Relaxed crystal structures

Sc15Mo8ReO48 (Fmm2), relaxed in r2SCAN:
{"group": "Fmm2", "cell": {"a": 13.395, "b": 13.432, "c": 18.651}, "sites": [["Sc", "4a", 0, 0, 0], ["Sc", "4a", 0, 0, 0.1707], ["Sc", "4a", 0, 0, 0.5021], ["Sc", "8b", 0.25, 0.25, 0.0019], ["Sc", "8b", 0.25, 0.25, 0.1684], ["Sc", "8c", 0, 0.2473, 0.7511], ["Sc", "8c", 0, 0.2484, 0.9182], ["Sc", "8d", 0.2473, 0, 0.7521], ["Sc", "8d", 0.2481, 0, 0.4181], ["Mo", "4a", 0, 0, 0.3354], ["Mo", "4a", 0, 0, 0.8361], ["Mo", "8b", 0.25, 0.25, 0.3349], ["Mo", "8c", 0, 0.2462, 0.0853], ["Mo", "8d", 0.2482, 0, 0.0842], ["Re", "4a", 0, 0, 0.6658], ["O", "8c", 0, 0.0927, 0.7485], ["O", "8c", 0, 0.0953, 0.2586], ["O", "8c", 0, 0.0946, 0.4113], ["O", "8c", 0, 0.0965, 0.9156], ["O", "8c", 0, 0.1028, 0.5894], ["O", "8c", 0, 0.1059, 0.0864], ["O", "8d", 0.1428, 0, 0.8345], ["O", "8d", 0.1447, 0, 0.334], ["O", "8d", 0.1472, 0, 0.6598], ["O", "8d", 0.1543, 0, 0.5085], ["O", "8d", 0.1561, 0, 0.0083], ["O", "8d", 0.1575, 0, 0.1625], ["O", "16e", 0.0947, 0.2475, 0.5093], ["O", "16e", 0.0952, 0.25, 0.1613], ["O", "16e", 0.106, 0.2485, 0.8345], ["O", "16e", 0.2495, 0.1438, 0.0853], ["O", "16e", 0.2494, 0.1551, 0.4114], ["O", "16e", 0.2499, 0.1549, 0.7586]]}

Sc15RhMo8O48 (Fmm2), relaxed in r2SCAN:
{"group": "Fmm2", "cell": {"a": 13.407, "b": 13.435, "c": 18.579}, "sites": [["Sc", "4a", 0, 0, 0], ["Sc", "4a", 0, 0, 0.1663], ["Sc", "4a", 0, 0, 0.5013], ["Sc", "8b", 0.25, 0.25, 0.1656], ["Sc", "8b", 0.25, 0.25, 0.4992], ["Sc", "8c", 0, 0.2475, 0.4152], ["Sc", "8c", 0, 0.2472, 0.7481], ["Sc", "8d", 0.246, 0, 0.7503], ["Sc", "8d", 0.2478, 0, 0.4167], ["Rh", "4a", 0, 0, 0.6636], ["Mo", "4a", 0, 0, 0.3319], ["Mo", "4a", 0, 0, 0.8336], ["Mo", "8b", 0.25, 0.25, 0.3323], ["Mo", "8c", 0, 0.2498, 0.5823], ["Mo", "8d", 0.2497, 0, 0.5835], ["O", "8c", 0, 0.0908, 0.7513], ["O", "8c", 0, 0.0942, 0.4096], ["O", "8c", 0, 0.0956, 0.2563], ["O", "8c", 0, 0.096, 0.9071], ["O", "8c", 0, 0.1052, 0.0827], ["O", "8c", 0, 0.1062, 0.5852], ["O", "8d", 0.144, 0, 0.3317], ["O", "8d", 0.1441, 0, 0.8338], ["O", "8d", 0.15, 0, 0.6577], ["O", "8d", 0.154, 0, 0.5067], ["O", "8d", 0.1559, 0, 0.0059], ["O", "8d", 0.1574, 0, 0.1602], ["O", "16e", 0.0951, 0.2492, 0.1586], ["O", "16e", 0.0947, 0.2493, 0.5056], ["O", "16e", 0.1058, 0.249, 0.8318], ["O", "16e", 0.2495, 0.1441, 0.0823], ["O", "16e", 0.2488, 0.1551, 0.4087], ["O", "16e", 0.2493, 0.155, 0.7559]]}

Sc15Mo8ReO48 (Fmm2), relaxed in HSEsol:
{"group": "Fmm2", "cell": {"a": 13.276, "b": 13.302, "c": 18.486}, "sites": [["Sc", "4a", 0, 0, 0], ["Sc", "4a", 0, 0, 0.1712], ["Sc", "4a", 0, 0, 0.5027], ["Sc", "8b", 0.25, 0.25, 0.0021], ["Sc", "8b", 0.25, 0.25, 0.1689], ["Sc", "8c", 0, 0.2471, 0.7516], ["Sc", "8c", 0, 0.2481, 0.9186], ["Sc", "8d", 0.247, 0, 0.7523], ["Sc", "8d", 0.2485, 0, 0.4182], ["Mo", "4a", 0, 0, 0.3359], ["Mo", "4a", 0, 0, 0.8357], ["Mo", "8b", 0.25, 0.25, 0.3352], ["Mo", "8c", 0, 0.2463, 0.0856], ["Mo", "8d", 0.2484, 0, 0.0846], ["Re", "4a", 0, 0, 0.6659], ["O", "8c", 0, 0.093, 0.7496], ["O", "8c", 0, 0.0944, 0.4113], ["O", "8c", 0, 0.095, 0.2592], ["O", "8c", 0, 0.0964, 0.9157], ["O", "8c", 0, 0.1036, 0.5886], ["O", "8c", 0, 0.1063, 0.0866], ["O", "8d", 0.1427, 0, 0.8351], ["O", "8d", 0.1443, 0, 0.3345], ["O", "8d", 0.1491, 0, 0.6603], ["O", "8d", 0.1549, 0, 0.5094], ["O", "8d", 0.1563, 0, 0.0093], ["O", "8d", 0.1576, 0, 0.1622], ["O", "16e", 0.0945, 0.2477, 0.5099], ["O", "16e", 0.0949, 0.2498, 0.6612], ["O", "16e", 0.1065, 0.2487, 0.835], ["O", "16e", 0.2494, 0.1435, 0.0856], ["O", "16e", 0.2495, 0.1554, 0.4116], ["O", "16e", 0.2499, 0.1553, 0.2592]]}

AuSc16Mo7O48 (Fmmm), relaxed in r2SCAN:
{"group": "Fmmm", "cell": {"a": 13.443, "b": 13.445, "c": 18.677}, "sites": [["Au", "4a", 0, 0, 0], ["Sc", "8i", 0, 0, 0.1669], ["Sc", "8i", 0, 0, 0.3341], ["Sc", "16j", 0.25, 0.25, 0.1665], ["Sc", "16m", 0, 0.248, 0.0832], ["Sc", "16n", 0.2489, 0, 0.0835], ["Mo", "4b", 0, 0, 0.5], ["Mo", "8c", 0, 0.25, 0.25], ["Mo", "8d", 0.25, 0, 0.25], ["Mo", "8e", 0.25, 0.25, 0], ["O", "8g", 0.1473, 0, 0], ["O", "8g", 0.3558, 0, 0], ["O", "16k", 0.25, 0.144, 0.25], ["O", "16m", 0, 0.0951, 0.424], ["O", "16m", 0, 0.0963, 0.0811], ["O", "16m", 0, 0.1068, 0.2513], ["O", "16n", 0.1554, 0, 0.1744], ["O", "16n", 0.155, 0, 0.3262], ["O", "16o", 0.1064, 0.2488, 0], ["O", "32p", 0.0951, 0.2493, 0.1738], ["O", "32p", 0.2488, 0.1553, 0.4236]]}

Sc15ZrMo8O48 (P1), relaxed in r2SCAN:
{"group": "P1", "cell": {"a": 11.507, "b": 9.512, "c": 11.505, "alpha": 114.37, "beta": 71.47, "gamma": 65.64}, "sites": [["Zr", "1a", 0.1757, 0.9877, 0.1587], ["Sc", "1a", 0.3406, -0.0058, 0.3283], ["Sc", "1a", 0.6666, -0.0006, 0.1657], ["Sc", "1a", 0.3379, -0.0005, 0.8314], ["Sc", "1a", 0.6679, -0.0104, 0.6618], ["Sc", "1a", 0.8363, -0.0118, 0.8305], ["Sc", "1a", 0.1703, -0.0011, 0.6644], ["Sc", "1a", 0.8355, -0.001, 0.3331], ["Sc", "1a", 0.1645, 0.5049, 0.1688], ["Sc", "1a", 0.3313, 0.5041, 0.3353], ["Sc", "1a", 0.662, 0.5062, 0.1713], ["Sc", "1a", 0.3308, 0.5008, 0.8347], ["Sc", "1a", 0.6636, 0.5067, 0.6695], ["Sc", "1a", 0.8301, 0.5075, 0.8367], ["Sc", "1a", 0.1659, 0.4983, 0.6675], ["Sc", "1a", 0.831, 0.5002, 0.3344], ["Mo", "1a", -0.0055, 0.0073, -0.0001], ["Mo", "1a", 0.5006, 0.0048, 0.002], ["Mo", "1a", 0.4994, 0.0046, 0.501], ["Mo", "1a", -0.0035, 0.0052, 0.507], ["Mo", "1a", 0.0003, 0.4967, -0.0004], ["Mo", "1a", 0.509, 0.4837, -0.009], ["Mo", "1a", 0.5002, 0.4969, 0.4999], ["Mo", "1a", 0.0019, 0.4975, 0.4975], ["O", "1a", 0.1418, 0.0015, 0.858], ["O", "1a", 0.3555, 0.0017, 0.6431], ["O", "1a", 0.3564, 0.287, 0.1429], ["O", "1a", 0.6418, 0.7153, 0.8575], ["O", "1a", 0.3219, 0.0017, 0.0162], ["O", "1a", 0.6785, 0.0001, 0.9833], ["O", "1a", 0.5182, 0.3122, 0.3293], ["O", "1a", 0.4813, 0.6894, 0.6698], ["O", "1a", 0.5182, -0.0002, 0.8221], ["O", "1a", 0.485, 0.001, 0.1773], ["O", "1a", 0.8301, 0.6894, 0.0186], ["O", "1a", 0.1705, 0.3123, 0.9818], ["O", "1a", 0.6436, 0.0016, 0.3584], ["O", "1a", 0.859, 0.0016, 0.1439], ["O", "1a", 0.8546, 0.2888, 0.6452], ["O", "1a", 0.1428, 0.7132, 0.3572], ["O", "1a", 0.829, 0.0001, 0.5189], ["O", "1a", 0.1701, 0.001, 0.4821], ["O", "1a", 0.017, 0.3112, 0.8292], ["O", "1a", 0.9806, 0.6902, 0.1716], ["O", "1a", 0.0175, 0.0016, 0.329], ["O", "1a", 0.9811, 0.0007, 0.6729], ["O", "1a", 0.3279, 0.6903, 0.5191], ["O", "1a", 0.6704, 0.3113, 0.4827], ["O", "1a", 0.1449, 0.4979, 0.8547], ["O", "1a", 0.3563, 0.4983, 0.6433], ["O", "1a", 0.3552, 0.7906, 0.1447], ["O", "1a", 0.6461, 0.2089, 0.8542], ["O", "1a", 0.3296, 0.5004, 0.0191], ["O", "1a", 0.67, 0.5006, 0.9816], ["O", "1a", 0.5195, 0.8095, 0.3288], ["O", "1a", 0.4829, 0.1884, 0.6709], ["O", "1a", 0.5184, 0.5, 0.8296], ["O", "1a", 0.4807, 0.5004, 0.1704], ["O", "1a", 0.8282, 0.1897, 0.017], ["O", "1a", 0.1736, 0.8074, 0.9808], ["O", "1a", 0.6448, 0.4979, 0.3543], ["O", "1a", 0.8563, 0.4977, 0.1429], ["O", "1a", 0.8586, 0.7839, 0.6413], ["O", "1a", 0.1452, 0.2091, 0.3532], ["O", "1a", 0.8297, 0.4981, 0.5178], ["O", "1a", 0.172, 0.4973, 0.4803], ["O", "1a", 0.0204, 0.8082, 0.828], ["O", "1a", 0.9828, 0.1885, 0.171], ["O", "1a", 0.0189, 0.4983, 0.3281], ["O", "1a", 0.982, 0.4979, 0.6698], ["O", "1a", 0.3293, 0.1894, 0.5185], ["O", "1a", 0.6721, 0.8075, 0.4792]]}

Sc16RuMo7O48 (Fmmm), relaxed in r2SCAN:
{"group": "Fmmm", "cell": {"a": 13.426, "b": 13.433, "c": 18.633}, "sites": [["Sc", "8i", 0, 0, 0.1658], ["Sc", "8i", 0, 0, 0.3332], ["Sc", "16j", 0.25, 0.25, 0.1667], ["Sc", "16m", 0, 0.2494, 0.416], ["Sc", "16n", 0.2491, 0, 0.0833], ["Ru", "4a", 0, 0, 0], ["Mo", "4b", 0, 0, 0.5], ["Mo", "8c", 0, 0.25, 0.25], ["Mo", "8d", 0.25, 0, 0.25], ["Mo", "8e", 0.25, 0.25, 0], ["O", "8h", 0, 0.1416, 0], ["O", "8h", 0, 0.3555, 0], ["O", "16l", 0.1438, 0.25, 0.25], ["O", "16m", 0, 0.1552, 0.1738], ["O", "16m", 0, 0.1551, 0.3265], ["O", "16n", 0.0954, 0, 0.077], ["O", "16n", 0.0949, 0, 0.4237], ["O", "16n", 0.1064, 0, 0.2501], ["O", "16o", 0.2497, 0.3934, 0], ["O", "32p", 0.1548, 0.2494, 0.0764], ["O", "32p", 0.25, 0.095, 0.1735]]}

Sc15IrMo8O48 (Fmm2), relaxed in r2SCAN:
{"group": "Fmm2", "cell": {"a": 13.405, "b": 13.441, "c": 18.59}, "sites": [["Sc", "4a", 0, 0, 0], ["Sc", "4a", 0, 0, 0.1655], ["Sc", "4a", 0, 0, 0.4998], ["Sc", "8b", 0.25, 0.25, 0.1645], ["Sc", "8b", 0.25, 0.25, 0.4983], ["Sc", "8c", 0, 0.2462, 0.7468], ["Sc", "8c", 0, 0.2465, 0.4139], ["Sc", "8d", 0.2456, 0, 0.7497], ["Sc", "8d", 0.247, 0, 0.4159], ["Ir", "4a", 0, 0, 0.6621], ["Mo", "4a", 0, 0, 0.3304], ["Mo", "4a", 0, 0, 0.8344], ["Mo", "8b", 0.25, 0.25, 0.3313], ["Mo", "8c", 0, 0.25, 0.0809], ["Mo", "8d", 0.2493, 0, 0.0827], ["O", "8c", 0, 0.0895, 0.7497], ["O", "8c", 0, 0.094, 0.4088], ["O", "8c", 0, 0.0958, 0.2555], ["O", "8c", 0, 0.0965, 0.9064], ["O", "8c", 0, 0.1048, 0.082], ["O", "8c", 0, 0.1066, 0.5847], ["O", "8d", 0.144, 0, 0.3306], ["O", "8d", 0.1442, 0, 0.8333], ["O", "8d", 0.1491, 0, 0.6561], ["O", "8d", 0.1537, 0, 0.5062], ["O", "8d", 0.156, 0, 0.0047], ["O", "8d", 0.1575, 0, 0.1598], ["O", "16e", 0.095, 0.2493, 0.1576], ["O", "16e", 0.0946, 0.2496, 0.5044], ["O", "16e", 0.1057, 0.2487, 0.8306], ["O", "16e", 0.2483, 0.1551, 0.4076], ["O", "16e", 0.249, 0.1442, 0.0813], ["O", "16e", 0.2491, 0.1549, 0.7549]]}
